Relaxed structures from a DFT study of an adlayer of (CH3)3CN on Mo(111)

They can include metastable forms and reference structures, such as a clean host or a free molecule. Learned potentials proposed many of the starting structures, and made any amorphous part.

A slab (C4H9Mo108N), relaxed in rev-vdW-DF2 with the first 54 atoms held:
122
Lattice="13.3588 0 0 -6.6794 11.5691 0 0 0 30" pbc="T T F"
Mo 0 2.571 6
Mo 4.453 2.571 6
Mo 8.906 2.571 6
Mo -2.226 6.427 6
Mo 2.227 6.427 6
Mo 6.679 6.427 6
Mo -4.453 10.284 6
Mo 0 10.284 6
Mo 4.453 10.284 6
Mo 2.227 1.286 6.909
Mo 6.679 1.286 6.909
Mo 11.132 1.286 6.909
Mo 0 5.142 6.909
Mo 4.453 5.142 6.909
Mo 8.906 5.142 6.909
Mo -2.226 8.998 6.909
Mo 2.226 8.998 6.909
Mo 6.679 8.998 6.909
Mo 0 0 7.818
Mo 4.453 0 7.818
Mo 8.906 0 7.818
Mo -2.227 3.856 7.818
Mo 2.226 3.856 7.818
Mo 6.679 3.856 7.818
Mo -4.453 7.713 7.818
Mo 0 7.713 7.818
Mo 4.453 7.713 7.818
Mo 0 2.571 8.727
Mo 4.453 2.571 8.727
Mo 8.906 2.571 8.727
Mo -2.226 6.427 8.727
Mo 2.227 6.427 8.727
Mo 6.679 6.427 8.727
Mo -4.453 10.284 8.727
Mo 0 10.284 8.727
Mo 4.453 10.284 8.727
Mo 2.227 1.286 9.636
Mo 6.679 1.286 9.636
Mo 11.132 1.286 9.636
Mo 0 5.142 9.636
Mo 4.453 5.142 9.636
Mo 8.906 5.142 9.636
Mo -2.226 8.998 9.636
Mo 2.226 8.998 9.636
Mo 6.679 8.998 9.636
Mo 0 0 10.545
Mo 4.453 0 10.545
Mo 8.906 0 10.545
Mo -2.227 3.856 10.545
Mo 2.226 3.856 10.545
Mo 6.679 3.856 10.545
Mo -4.453 7.713 10.545
Mo 0 7.713 10.545
Mo 4.453 7.713 10.545
Mo -0.002 2.572 11.463
Mo 4.454 2.568 11.464
Mo 8.906 2.57 11.461
Mo -2.225 6.424 11.463
Mo 2.225 6.427 11.462
Mo 6.683 6.428 11.464
Mo -4.453 10.284 11.464
Mo 0.004 10.285 11.464
Mo 4.452 10.284 11.463
Mo 2.223 1.279 12.402
Mo 6.681 1.284 12.404
Mo 11.118 1.293 12.358
Mo -0.002 5.143 12.394
Mo 4.453 5.142 12.398
Mo 8.909 5.141 12.402
Mo -2.224 8.998 12.398
Mo 2.224 8.998 12.394
Mo 6.684 9.004 12.401
Mo 4.454 0.003 13.29
Mo 8.922 0.018 13.299
Mo 13.335 0.013 13.296
Mo 11.124 3.832 13.294
Mo 2.231 3.854 13.288
Mo 6.68 3.857 13.296
Mo 0.005 7.71 13.285
Mo 4.457 7.708 13.288
Mo 8.905 7.712 13.289
Mo -0.009 2.565 14.219
Mo 4.46 10.293 14.221
Mo 4.452 2.571 14.285
Mo 8.913 2.573 14.293
Mo -2.224 6.422 14.282
Mo 2.229 6.427 14.283
Mo 6.678 6.431 14.286
Mo -4.452 10.286 14.275
Mo 0.006 10.286 14.288
Mo 2.217 1.28 15.026
Mo 6.688 1.286 15.03
Mo -0.002 5.126 15.016
Mo 4.456 5.14 15.023
Mo 8.913 5.14 15.031
Mo -2.22 8.996 15.013
Mo 2.243 9.004 15.014
Mo 6.683 9.007 15.027
Mo 11.126 1.289 15.125
Mo 2.234 3.866 15.736
Mo 6.676 3.856 15.743
Mo -4.44 7.711 15.739
Mo 0.004 7.709 15.733
Mo 4.443 7.702 15.737
Mo -2.219 11.563 15.739
Mo 13.337 0.008 15.838
Mo -2.229 3.957 15.791
Mo 2.172 11.529 15.768
N 11.903 0.873 16.921
H 10.378 2.933 17.831
H -1.184 3.304 17.975
H 9.52 0.698 18.204
C 11.633 1.222 18.31
C 11.321 2.727 18.389
H 3.917 10.908 18.677
C 10.416 0.418 18.797
H 0.377 1.467 18.814
H 6.422 11.39 19.095
C -0.495 0.894 19.168
H 11.159 3.079 19.42
H 10.185 0.628 19.853
H 12.691 1.138 20.227

A slab (C4H9Mo108N), relaxed in rev-vdW-DF2 with the first 54 atoms held:
122
Lattice="13.3588 0 0 -6.6794 11.5691 0 0 0 30" pbc="T T F"
Mo 0 2.571 6
Mo 4.453 2.571 6
Mo 8.906 2.571 6
Mo -2.226 6.427 6
Mo 2.227 6.427 6
Mo 6.679 6.427 6
Mo -4.453 10.284 6
Mo 0 10.284 6
Mo 4.453 10.284 6
Mo 2.227 1.286 6.909
Mo 6.679 1.286 6.909
Mo 11.132 1.286 6.909
Mo 0 5.142 6.909
Mo 4.453 5.142 6.909
Mo 8.906 5.142 6.909
Mo -2.226 8.998 6.909
Mo 2.226 8.998 6.909
Mo 6.679 8.998 6.909
Mo 0 0 7.818
Mo 4.453 0 7.818
Mo 8.906 0 7.818
Mo -2.227 3.856 7.818
Mo 2.226 3.856 7.818
Mo 6.679 3.856 7.818
Mo -4.453 7.713 7.818
Mo 0 7.713 7.818
Mo 4.453 7.713 7.818
Mo 0 2.571 8.727
Mo 4.453 2.571 8.727
Mo 8.906 2.571 8.727
Mo -2.226 6.427 8.727
Mo 2.227 6.427 8.727
Mo 6.679 6.427 8.727
Mo -4.453 10.284 8.727
Mo 0 10.284 8.727
Mo 4.453 10.284 8.727
Mo 2.227 1.286 9.636
Mo 6.679 1.286 9.636
Mo 11.132 1.286 9.636
Mo 0 5.142 9.636
Mo 4.453 5.142 9.636
Mo 8.906 5.142 9.636
Mo -2.226 8.998 9.636
Mo 2.226 8.998 9.636
Mo 6.679 8.998 9.636
Mo 0 0 10.545
Mo 4.453 0 10.545
Mo 8.906 0 10.545
Mo -2.227 3.856 10.545
Mo 2.226 3.856 10.545
Mo 6.679 3.856 10.545
Mo -4.453 7.713 10.545
Mo 0 7.713 10.545
Mo 4.453 7.713 10.545
Mo -0.002 2.572 11.463
Mo 4.454 2.567 11.464
Mo 8.907 2.57 11.462
Mo -2.225 6.424 11.464
Mo 2.225 6.428 11.462
Mo 6.683 6.428 11.464
Mo -4.453 10.284 11.464
Mo 0.003 10.284 11.464
Mo 4.452 10.284 11.462
Mo 2.223 1.278 12.402
Mo 6.681 1.284 12.403
Mo 11.118 1.294 12.358
Mo -0.002 5.143 12.393
Mo 4.453 5.141 12.398
Mo 8.909 5.141 12.403
Mo -2.225 8.997 12.398
Mo 2.224 8.998 12.393
Mo 6.684 9.004 12.402
Mo 4.453 0.002 13.29
Mo 8.922 0.018 13.297
Mo 13.335 0.014 13.296
Mo 11.125 3.833 13.297
Mo 2.232 3.854 13.288
Mo 6.68 3.856 13.296
Mo 0.005 7.71 13.285
Mo 4.458 7.708 13.288
Mo 8.904 7.711 13.29
Mo -0.007 2.562 14.22
Mo 4.457 10.293 14.219
Mo 4.451 2.57 14.286
Mo 8.91 2.569 14.294
Mo -2.224 6.422 14.285
Mo 2.228 6.426 14.283
Mo 6.679 6.43 14.286
Mo -4.454 10.284 14.276
Mo 0.005 10.285 14.285
Mo 2.218 1.279 15.027
Mo 6.687 1.283 15.031
Mo 0.001 5.125 15.014
Mo 4.456 5.139 15.023
Mo 8.912 5.137 15.031
Mo -2.221 8.995 15.014
Mo 2.242 9.004 15.014
Mo 6.681 9.008 15.027
Mo 11.123 1.289 15.123
Mo 2.233 3.868 15.737
Mo 6.677 3.857 15.743
Mo -4.442 7.71 15.74
Mo 0.005 7.71 15.733
Mo 4.445 7.701 15.736
Mo -2.219 11.561 15.739
Mo 13.334 0.012 15.839
Mo -2.221 3.941 15.78
Mo 2.159 11.522 15.776
N 11.883 0.849 16.921
H 9.388 0.881 18.025
H 10.527 2.969 17.966
H -1.039 3.11 18.246
C 11.535 1.075 18.317
H 3.565 10.885 18.349
C 10.193 0.385 18.613
C 11.396 2.589 18.551
H 0.243 0.981 18.993
H 6.063 10.984 19.037
C 12.638 0.497 19.216
H 11.192 2.835 19.605
H 9.905 0.471 19.672
H 12.41 0.651 20.282

A slab (C4H9Mo108N), relaxed in rev-vdW-DF2 with the first 54 atoms held:
122
Lattice="13.3588 0 0 -6.6794 11.5691 0 0 0 30" pbc="T T F"
Mo 0 2.571 6
Mo 4.453 2.571 6
Mo 8.906 2.571 6
Mo -2.226 6.427 6
Mo 2.227 6.427 6
Mo 6.679 6.427 6
Mo -4.453 10.284 6
Mo 0 10.284 6
Mo 4.453 10.284 6
Mo 2.227 1.286 6.909
Mo 6.679 1.286 6.909
Mo 11.132 1.286 6.909
Mo 0 5.142 6.909
Mo 4.453 5.142 6.909
Mo 8.906 5.142 6.909
Mo -2.226 8.998 6.909
Mo 2.226 8.998 6.909
Mo 6.679 8.998 6.909
Mo 0 0 7.818
Mo 4.453 0 7.818
Mo 8.906 0 7.818
Mo -2.227 3.856 7.818
Mo 2.226 3.856 7.818
Mo 6.679 3.856 7.818
Mo -4.453 7.713 7.818
Mo 0 7.713 7.818
Mo 4.453 7.713 7.818
Mo 0 2.571 8.727
Mo 4.453 2.571 8.727
Mo 8.906 2.571 8.727
Mo -2.226 6.427 8.727
Mo 2.227 6.427 8.727
Mo 6.679 6.427 8.727
Mo -4.453 10.284 8.727
Mo 0 10.284 8.727
Mo 4.453 10.284 8.727
Mo 2.227 1.286 9.636
Mo 6.679 1.286 9.636
Mo 11.132 1.286 9.636
Mo 0 5.142 9.636
Mo 4.453 5.142 9.636
Mo 8.906 5.142 9.636
Mo -2.226 8.998 9.636
Mo 2.226 8.998 9.636
Mo 6.679 8.998 9.636
Mo 0 0 10.545
Mo 4.453 0 10.545
Mo 8.906 0 10.545
Mo -2.227 3.856 10.545
Mo 2.226 3.856 10.545
Mo 6.679 3.856 10.545
Mo -4.453 7.713 10.545
Mo 0 7.713 10.545
Mo 4.453 7.713 10.545
Mo 0.001 2.568 11.463
Mo 4.451 2.571 11.462
Mo 8.91 2.572 11.464
Mo -2.226 6.428 11.464
Mo 2.23 6.429 11.464
Mo 6.678 6.428 11.463
Mo -4.455 10.284 11.463
Mo 0.001 10.28 11.464
Mo 4.454 10.283 11.461
Mo 2.224 1.287 12.393
Mo 6.679 1.285 12.398
Mo 11.136 1.284 12.402
Mo 0.002 5.142 12.398
Mo 4.451 5.142 12.394
Mo 8.911 5.148 12.401
Mo -2.23 8.991 12.402
Mo 2.228 8.997 12.404
Mo 6.665 9.006 12.358
Mo 8.907 0.001 13.296
Mo 2.232 3.853 13.285
Mo 6.684 3.852 13.288
Mo 11.131 3.856 13.289
Mo 0 7.716 13.29
Mo 4.469 7.731 13.299
Mo 8.882 7.726 13.296
Mo 6.671 11.545 13.294
Mo -2.222 11.567 13.288
Mo 6.686 6.436 14.221
Mo -4.462 10.278 14.219
Mo 0.003 2.566 14.281
Mo 4.455 2.571 14.283
Mo 8.905 2.575 14.286
Mo -2.226 6.429 14.275
Mo 2.232 6.43 14.288
Mo -0.001 10.283 14.285
Mo 4.46 10.286 14.293
Mo 2.225 1.27 15.016
Mo 6.683 1.284 15.023
Mo 11.139 1.284 15.031
Mo 0.007 5.14 15.013
Mo 4.469 5.148 15.014
Mo 8.909 5.151 15.027
Mo -2.237 8.992 15.026
Mo 2.235 8.999 15.03
Mo 6.672 9.002 15.124
Mo 4.46 0.01 15.736
Mo 8.903 0 15.743
Mo 6.67 3.846 15.737
Mo -2.214 3.854 15.739
Mo 2.231 3.853 15.733
Mo 0.007 7.707 15.739
Mo -0.001 0.1 15.79
Mo 4.398 7.672 15.769
Mo 8.884 7.721 15.838
N 7.447 8.584 16.921
H 5.942 10.66 17.836
H -5.616 11.007 17.979
H 5.054 8.443 18.19
C 7.174 8.93 18.309
C 6.883 10.439 18.392
H 6.106 7.062 18.66
C 5.942 8.143 18.785
H -4.08 9.138 18.825
H 8.613 7.502 19.098
C 8.395 8.58 19.173
H 6.725 10.79 19.424
H 5.709 8.349 19.841
H 8.221 8.823 20.232

A slab (C4H9Mo108N), relaxed in rev-vdW-DF2 with the first 54 atoms held:
122
Lattice="13.3588 0 0 -6.6794 11.5691 0 0 0 30" pbc="T T F"
Mo 0 2.571 6
Mo 4.453 2.571 6
Mo 8.906 2.571 6
Mo -2.226 6.427 6
Mo 2.227 6.427 6
Mo 6.679 6.427 6
Mo -4.453 10.284 6
Mo 0 10.284 6
Mo 4.453 10.284 6
Mo 2.227 1.286 6.909
Mo 6.679 1.286 6.909
Mo 11.132 1.286 6.909
Mo 0 5.142 6.909
Mo 4.453 5.142 6.909
Mo 8.906 5.142 6.909
Mo -2.226 8.998 6.909
Mo 2.226 8.998 6.909
Mo 6.679 8.998 6.909
Mo 0 0 7.818
Mo 4.453 0 7.818
Mo 8.906 0 7.818
Mo -2.227 3.856 7.818
Mo 2.226 3.856 7.818
Mo 6.679 3.856 7.818
Mo -4.453 7.713 7.818
Mo 0 7.713 7.818
Mo 4.453 7.713 7.818
Mo 0 2.571 8.727
Mo 4.453 2.571 8.727
Mo 8.906 2.571 8.727
Mo -2.226 6.427 8.727
Mo 2.227 6.427 8.727
Mo 6.679 6.427 8.727
Mo -4.453 10.284 8.727
Mo 0 10.284 8.727
Mo 4.453 10.284 8.727
Mo 2.227 1.286 9.636
Mo 6.679 1.286 9.636
Mo 11.132 1.286 9.636
Mo 0 5.142 9.636
Mo 4.453 5.142 9.636
Mo 8.906 5.142 9.636
Mo -2.226 8.998 9.636
Mo 2.226 8.998 9.636
Mo 6.679 8.998 9.636
Mo 0 0 10.545
Mo 4.453 0 10.545
Mo 8.906 0 10.545
Mo -2.227 3.856 10.545
Mo 2.226 3.856 10.545
Mo 6.679 3.856 10.545
Mo -4.453 7.713 10.545
Mo 0 7.713 10.545
Mo 4.453 7.713 10.545
Mo -0.002 2.572 11.463
Mo 4.454 2.568 11.464
Mo 8.906 2.57 11.461
Mo -2.225 6.424 11.463
Mo 2.225 6.427 11.462
Mo 6.683 6.428 11.464
Mo -4.453 10.284 11.464
Mo 0.004 10.285 11.464
Mo 4.452 10.284 11.463
Mo 2.223 1.278 12.402
Mo 6.681 1.284 12.404
Mo 11.118 1.293 12.358
Mo -0.002 5.143 12.393
Mo 4.453 5.141 12.398
Mo 8.909 5.141 12.402
Mo -2.224 8.998 12.398
Mo 2.224 8.998 12.394
Mo 6.684 9.004 12.401
Mo 4.453 0.003 13.29
Mo 8.921 0.018 13.299
Mo 13.335 0.013 13.295
Mo 11.124 3.832 13.295
Mo 2.231 3.854 13.288
Mo 6.681 3.857 13.296
Mo 0.005 7.71 13.285
Mo 4.457 7.708 13.288
Mo 8.904 7.712 13.29
Mo -0.009 2.565 14.219
Mo 4.46 10.293 14.22
Mo 4.452 2.571 14.285
Mo 8.913 2.573 14.293
Mo -2.224 6.422 14.282
Mo 2.229 6.427 14.283
Mo 6.679 6.431 14.286
Mo -4.453 10.286 14.275
Mo 0.005 10.286 14.287
Mo 2.216 1.279 15.026
Mo 6.688 1.286 15.03
Mo -0.001 5.127 15.015
Mo 4.456 5.14 15.023
Mo 8.913 5.14 15.031
Mo -2.22 8.996 15.013
Mo 2.243 9.004 15.014
Mo 6.683 9.007 15.027
Mo 11.124 1.289 15.123
Mo 2.234 3.866 15.736
Mo 6.677 3.857 15.743
Mo -4.441 7.711 15.739
Mo 0.005 7.71 15.733
Mo 4.444 7.702 15.737
Mo -2.219 11.563 15.739
Mo 13.336 0.008 15.839
Mo -2.226 3.955 15.79
Mo 2.17 11.528 15.769
N 11.897 0.868 16.92
H 10.412 2.956 17.852
H -1.142 3.276 17.99
H 9.492 0.757 18.169
C 11.618 1.205 18.309
C 11.351 2.717 18.404
H 3.834 10.921 18.636
C 10.369 0.435 18.769
H 0.363 1.372 18.847
H 6.348 11.314 19.091
C 12.826 0.824 19.179
H 11.201 3.062 19.439
H 10.13 0.637 19.825
H 12.646 1.056 20.24

A slab (C4H9Mo108N), relaxed in rev-vdW-DF2 with the first 54 atoms held:
122
Lattice="13.3588 0 0 -6.6794 11.5691 0 0 0 30" pbc="T T F"
Mo 0 2.571 6
Mo 4.453 2.571 6
Mo 8.906 2.571 6
Mo -2.226 6.427 6
Mo 2.227 6.427 6
Mo 6.679 6.427 6
Mo -4.453 10.284 6
Mo 0 10.284 6
Mo 4.453 10.284 6
Mo 2.227 1.286 6.909
Mo 6.679 1.286 6.909
Mo 11.132 1.286 6.909
Mo 0 5.142 6.909
Mo 4.453 5.142 6.909
Mo 8.906 5.142 6.909
Mo -2.226 8.998 6.909
Mo 2.226 8.998 6.909
Mo 6.679 8.998 6.909
Mo 0 0 7.818
Mo 4.453 0 7.818
Mo 8.906 0 7.818
Mo -2.227 3.856 7.818
Mo 2.226 3.856 7.818
Mo 6.679 3.856 7.818
Mo -4.453 7.713 7.818
Mo 0 7.713 7.818
Mo 4.453 7.713 7.818
Mo 0 2.571 8.727
Mo 4.453 2.571 8.727
Mo 8.906 2.571 8.727
Mo -2.226 6.427 8.727
Mo 2.227 6.427 8.727
Mo 6.679 6.427 8.727
Mo -4.453 10.284 8.727
Mo 0 10.284 8.727
Mo 4.453 10.284 8.727
Mo 2.227 1.286 9.636
Mo 6.679 1.286 9.636
Mo 11.132 1.286 9.636
Mo 0 5.142 9.636
Mo 4.453 5.142 9.636
Mo 8.906 5.142 9.636
Mo -2.226 8.998 9.636
Mo 2.226 8.998 9.636
Mo 6.679 8.998 9.636
Mo 0 0 10.545
Mo 4.453 0 10.545
Mo 8.906 0 10.545
Mo -2.227 3.856 10.545
Mo 2.226 3.856 10.545
Mo 6.679 3.856 10.545
Mo -4.453 7.713 10.545
Mo 0 7.713 10.545
Mo 4.453 7.713 10.545
Mo 0.002 2.573 11.463
Mo 4.453 2.572 11.463
Mo 8.908 2.571 11.464
Mo -2.225 6.429 11.463
Mo 2.226 6.427 11.462
Mo 6.679 6.424 11.464
Mo -4.451 10.284 11.461
Mo 0.002 10.28 11.464
Mo 4.45 10.285 11.463
Mo 2.23 1.287 12.394
Mo 6.682 1.283 12.399
Mo 11.129 1.292 12.402
Mo 0.014 5.15 12.359
Mo 4.452 5.14 12.402
Mo 8.91 5.134 12.401
Mo -2.223 8.999 12.394
Mo 2.227 8.997 12.404
Mo 6.681 8.998 12.398
Mo -2.202 3.87 13.297
Mo 2.212 3.875 13.295
Mo 6.681 3.858 13.29
Mo 0.01 7.691 13.299
Mo 4.457 7.712 13.296
Mo 8.904 7.711 13.288
Mo -2.229 11.565 13.284
Mo 2.231 11.566 13.291
Mo 6.678 11.566 13.288
Mo 0.001 2.58 14.221
Mo -2.221 6.417 14.224
Mo 4.448 2.572 14.277
Mo 8.908 2.569 14.279
Mo 2.225 6.42 14.289
Mo 6.684 6.425 14.284
Mo -4.451 10.283 14.283
Mo 0.002 10.277 14.287
Mo 4.457 10.283 14.283
Mo 2.217 1.294 15.016
Mo 6.678 1.281 15.014
Mo 11.135 1.295 15.024
Mo 4.447 5.135 15.033
Mo 8.913 5.136 15.026
Mo -2.229 8.981 15.014
Mo 2.226 8.989 15.03
Mo 6.681 8.996 15.024
Mo 0.012 5.145 15.123
Mo 6.677 3.847 15.74
Mo -4.45 7.728 15.738
Mo 4.461 7.717 15.744
Mo -6.667 11.557 15.737
Mo -2.224 11.567 15.733
Mo 2.222 11.565 15.74
Mo 2.313 3.806 15.791
Mo -2.203 3.873 15.837
Mo -0.007 7.784 15.77
N -0.739 4.686 16.92
H 1.808 4.931 17.855
H 1.187 3.208 18.001
H 0.356 6.827 18.174
C -0.311 4.759 18.311
C 1.133 4.238 18.41
H -1.373 6.636 18.634
H -1.211 2.849 18.841
C -0.362 6.225 18.77
H -2.28 4.259 19.088
C -1.243 3.898 19.177
H 1.508 4.202 19.445
H -0.073 6.332 19.828
H -0.955 3.935 20.238

A slab (C8H18Mo108N2), relaxed in rev-vdW-DF2 with the first 54 atoms held:
136
Lattice="13.3588 0 0 -6.6794 11.5691 0 0 0 30" pbc="T T F"
Mo 0 2.571 6
Mo 4.453 2.571 6
Mo 8.906 2.571 6
Mo -2.226 6.427 6
Mo 2.227 6.427 6
Mo 6.679 6.427 6
Mo -4.453 10.284 6
Mo 0 10.284 6
Mo 4.453 10.284 6
Mo 2.227 1.286 6.909
Mo 6.679 1.286 6.909
Mo 11.132 1.286 6.909
Mo 0 5.142 6.909
Mo 4.453 5.142 6.909
Mo 8.906 5.142 6.909
Mo -2.226 8.998 6.909
Mo 2.226 8.998 6.909
Mo 6.679 8.998 6.909
Mo 0 0 7.818
Mo 4.453 0 7.818
Mo 8.906 0 7.818
Mo -2.227 3.856 7.818
Mo 2.226 3.856 7.818
Mo 6.679 3.856 7.818
Mo -4.453 7.713 7.818
Mo 0 7.713 7.818
Mo 4.453 7.713 7.818
Mo 0 2.571 8.727
Mo 4.453 2.571 8.727
Mo 8.906 2.571 8.727
Mo -2.226 6.427 8.727
Mo 2.227 6.427 8.727
Mo 6.679 6.427 8.727
Mo -4.453 10.284 8.727
Mo 0 10.284 8.727
Mo 4.453 10.284 8.727
Mo 2.227 1.286 9.636
Mo 6.679 1.286 9.636
Mo 11.132 1.286 9.636
Mo 0 5.142 9.636
Mo 4.453 5.142 9.636
Mo 8.906 5.142 9.636
Mo -2.226 8.998 9.636
Mo 2.226 8.998 9.636
Mo 6.679 8.998 9.636
Mo 0 0 10.545
Mo 4.453 0 10.545
Mo 8.906 0 10.545
Mo -2.227 3.856 10.545
Mo 2.226 3.856 10.545
Mo 6.679 3.856 10.545
Mo -4.453 7.713 10.545
Mo 0 7.713 10.545
Mo 4.453 7.713 10.545
Mo 0 2.573 11.46
Mo 4.457 2.569 11.465
Mo 8.904 2.568 11.464
Mo -2.22 6.432 11.468
Mo 2.222 6.432 11.468
Mo 6.68 6.428 11.462
Mo -4.45 10.283 11.464
Mo 0 10.28 11.463
Mo 4.45 10.282 11.464
Mo 2.231 1.287 12.387
Mo 6.681 1.283 12.399
Mo 11.13 1.287 12.386
Mo 0 5.142 12.384
Mo 4.454 5.147 12.393
Mo 8.907 5.148 12.394
Mo -2.209 9.006 12.37
Mo 2.21 9.006 12.368
Mo 6.68 8.985 12.394
Mo -2.223 3.851 13.288
Mo 2.225 3.85 13.288
Mo 6.68 3.854 13.292
Mo -4.429 7.728 13.295
Mo 0.001 7.749 13.322
Mo 4.429 7.726 13.295
Mo -2.215 11.543 13.305
Mo 2.219 11.543 13.305
Mo -6.677 11.567 13.286
Mo -2.227 6.444 14.227
Mo 2.227 6.445 14.221
Mo 6.679 6.421 14.246
Mo -4.443 10.285 14.208
Mo 4.442 10.284 14.204
Mo 0.003 2.569 14.268
Mo 4.452 2.569 14.269
Mo 8.91 2.569 14.266
Mo 0.002 10.286 14.301
Mo 2.231 1.269 15.017
Mo 6.681 1.293 15.037
Mo 11.132 1.271 15.016
Mo 4.451 5.144 15.015
Mo 8.911 5.144 15.014
Mo 0.001 5.153 15.007
Mo 6.679 8.986 15.014
Mo -2.222 9 15.154
Mo 2.225 9.002 15.156
Mo 0.004 0.021 15.73
Mo -2.206 3.843 15.732
Mo 2.213 3.845 15.732
Mo 6.681 3.859 15.743
Mo 4.459 0.107 15.792
Mo 8.903 0.11 15.793
Mo 0.001 7.642 15.794
Mo 4.457 7.71 15.826
Mo 8.903 7.711 15.824
N -3.091 8.644 16.931
N 3.089 8.64 16.933
H -1.479 10.553 17.905
H 1.523 10.604 17.899
H -3.21 11.171 17.923
H 3.277 11.165 17.888
C -2.996 9.048 18.328
C 2.994 9.056 18.327
C -2.47 10.489 18.404
C 2.519 10.516 18.387
H 1.002 8.23 18.542
H -5.089 9.644 18.46
H 5.105 9.574 18.479
H -1.044 8.131 18.558
H 4.731 7.889 18.937
H 8.575 7.944 18.912
H -2.401 7.06 18.984
H 2.305 7.098 18.983
C -2.031 8.094 19.047
C 1.982 8.148 19.041
C 4.374 8.931 18.994
C -4.388 8.971 18.979
H -2.343 10.848 19.437
H 2.412 10.894 19.416
H -4.347 9.253 20.043
H -1.905 8.369 20.107
H 1.858 8.431 20.098
H 4.332 9.221 20.056

A slab (C8H18Mo108N2), relaxed in rev-vdW-DF2 with the first 54 atoms held:
136
Lattice="13.3588 0 0 -6.6794 11.5691 0 0 0 30" pbc="T T F"
Mo 0 2.571 6
Mo 4.453 2.571 6
Mo 8.906 2.571 6
Mo -2.226 6.427 6
Mo 2.227 6.427 6
Mo 6.679 6.427 6
Mo -4.453 10.284 6
Mo 0 10.284 6
Mo 4.453 10.284 6
Mo 2.227 1.286 6.909
Mo 6.679 1.286 6.909
Mo 11.132 1.286 6.909
Mo 0 5.142 6.909
Mo 4.453 5.142 6.909
Mo 8.906 5.142 6.909
Mo -2.226 8.998 6.909
Mo 2.226 8.998 6.909
Mo 6.679 8.998 6.909
Mo 0 0 7.818
Mo 4.453 0 7.818
Mo 8.906 0 7.818
Mo -2.227 3.856 7.818
Mo 2.226 3.856 7.818
Mo 6.679 3.856 7.818
Mo -4.453 7.713 7.818
Mo 0 7.713 7.818
Mo 4.453 7.713 7.818
Mo 0 2.571 8.727
Mo 4.453 2.571 8.727
Mo 8.906 2.571 8.727
Mo -2.226 6.427 8.727
Mo 2.227 6.427 8.727
Mo 6.679 6.427 8.727
Mo -4.453 10.284 8.727
Mo 0 10.284 8.727
Mo 4.453 10.284 8.727
Mo 2.227 1.286 9.636
Mo 6.679 1.286 9.636
Mo 11.132 1.286 9.636
Mo 0 5.142 9.636
Mo 4.453 5.142 9.636
Mo 8.906 5.142 9.636
Mo -2.226 8.998 9.636
Mo 2.226 8.998 9.636
Mo 6.679 8.998 9.636
Mo 0 0 10.545
Mo 4.453 0 10.545
Mo 8.906 0 10.545
Mo -2.227 3.856 10.545
Mo 2.226 3.856 10.545
Mo 6.679 3.856 10.545
Mo -4.453 7.713 10.545
Mo 0 7.713 10.545
Mo 4.453 7.713 10.545
Mo -0.001 2.573 11.463
Mo 4.455 2.572 11.464
Mo 8.907 2.566 11.465
Mo -2.221 6.43 11.463
Mo 2.227 6.426 11.466
Mo 6.676 6.43 11.467
Mo -4.451 10.283 11.464
Mo 0 10.284 11.464
Mo 4.452 10.285 11.467
Mo 2.24 1.294 12.355
Mo 6.681 1.284 12.4
Mo 11.132 1.28 12.39
Mo 0.001 5.144 12.382
Mo 4.457 5.148 12.4
Mo 8.909 5.143 12.392
Mo -2.222 8.998 12.392
Mo 2.214 9.005 12.357
Mo 6.672 8.997 12.4
Mo 0.026 0.012 13.295
Mo 4.438 0.018 13.305
Mo 2.238 3.831 13.3
Mo -2.223 3.854 13.287
Mo 6.68 3.856 13.3
Mo -4.453 7.713 13.292
Mo 0.014 7.728 13.3
Mo 4.432 7.725 13.301
Mo 2.218 11.547 13.299
Mo 0.007 2.559 14.212
Mo 2.235 6.43 14.212
Mo -4.455 10.295 14.209
Mo 4.447 10.28 14.211
Mo 4.45 2.569 14.277
Mo 8.912 2.564 14.27
Mo -2.22 6.431 14.274
Mo 6.686 6.427 14.262
Mo 0.004 10.286 14.275
Mo 6.679 1.28 15.04
Mo 11.134 1.27 15.019
Mo 0.016 5.132 15.005
Mo 4.45 5.142 15.034
Mo 8.914 5.138 15.016
Mo -2.228 9.006 15.023
Mo 6.674 9.001 15.028
Mo 2.239 1.286 15.124
Mo 2.216 8.996 15.121
Mo -2.222 3.873 15.731
Mo 6.694 3.859 15.744
Mo -4.437 7.699 15.737
Mo 0.015 0.024 15.831
Mo 8.898 0.097 15.788
Mo 2.207 3.914 15.766
Mo -0.053 7.674 15.762
Mo 4.431 7.719 15.837
Mo -2.153 11.521 15.788
N 1.476 0.837 16.92
N 2.998 8.579 16.921
H 3.998 1.033 17.93
H 1.498 10.643 17.854
H 3.294 11.016 17.961
H -3.342 10.905 18.084
H 2.584 2.973 18.177
C 1.863 0.924 18.321
H 0.652 8.398 18.262
C 2.762 8.934 18.313
C 2.45 10.438 18.395
C 3.291 0.371 18.477
H 0.836 2.83 18.581
H 1.744 7.051 18.72
C 1.832 2.397 18.759
C 1.562 8.13 18.837
H 4.879 9.186 18.758
H -5.78 10.614 18.851
H -0.143 0.486 19.04
H 4.255 7.541 19.066
C 4.018 8.614 19.14
C 0.881 0.1 19.17
H 2.308 10.792 19.429
H 3.626 0.348 19.526
H 2.088 2.514 19.824
H 1.359 8.347 19.898
H 1.135 0.146 20.24
H 3.874 8.864 20.203
